Relaxed crystal structures

Ca3ZnC (Pm-3m), relaxed in r2SCAN:
{"group": "Pm-3m", "cell": {"a": 5.051}, "sites": [["Zn", "1a", 0, 0, 0], ["C", "1b", 0.5, 0.5, 0.5], ["Ca", "3c", 0, 0.5, 0.5]]}

Mn4ZnC2 (Pnma), relaxed in r2SCAN:
{"group": "Pnma", "cell": {"a": 9.542, "b": 2.916, "c": 10.801}, "sites": [["Zn", "4c", 0.7628, 0.25, 0.6737], ["C", "4c", 0.4193, 0.25, 0.0989], ["C", "4c", 0.4453, 0.25, 0.6121], ["Mn", "4c", 0.2028, 0.25, 0.1248], ["Mn", "4c", 0.1111, 0.25, 0.4803], ["Mn", "4c", 0.5306, 0.25, 0.786], ["Mn", "4c", 0.4246, 0.25, 0.4274]]}

Mn10Zn2C5 (C2/m), relaxed in r2SCAN:
{"group": "C2/m", "cell": {"a": 13.354, "b": 2.883, "c": 9.766, "beta": 97.34}, "sites": [["Mn", "4i", 0.0822, 0, 0.1817], ["Mn", "4i", 0.5844, 0, 0.9293], ["Mn", "4i", 0.5846, 0, 0.4346], ["Mn", "4i", 0.0813, 0, 0.6837], ["Mn", "4i", 0.2525, 0, 0.3793], ["Zn", "4i", 0.7494, 0, 0.1307], ["C", "2a", 0, 0, 0], ["C", "4i", 0.5017, 0, 0.2565], ["C", "4i", 0.1617, 0, 0.5301]]}

Fe4ZnC2 (Pnma), relaxed in r2SCAN:
{"group": "Pnma", "cell": {"a": 9.344, "b": 2.829, "c": 10.614}, "sites": [["Zn", "4c", 0.7689, 0.25, 0.6817], ["C", "4c", 0.4181, 0.25, 0.0972], ["C", "4c", 0.4476, 0.25, 0.623], ["Fe", "4c", 0.2002, 0.25, 0.1046], ["Fe", "4c", 0.1092, 0.25, 0.4795], ["Fe", "4c", 0.5366, 0.25, 0.7875], ["Fe", "4c", 0.4201, 0.25, 0.4315]]}
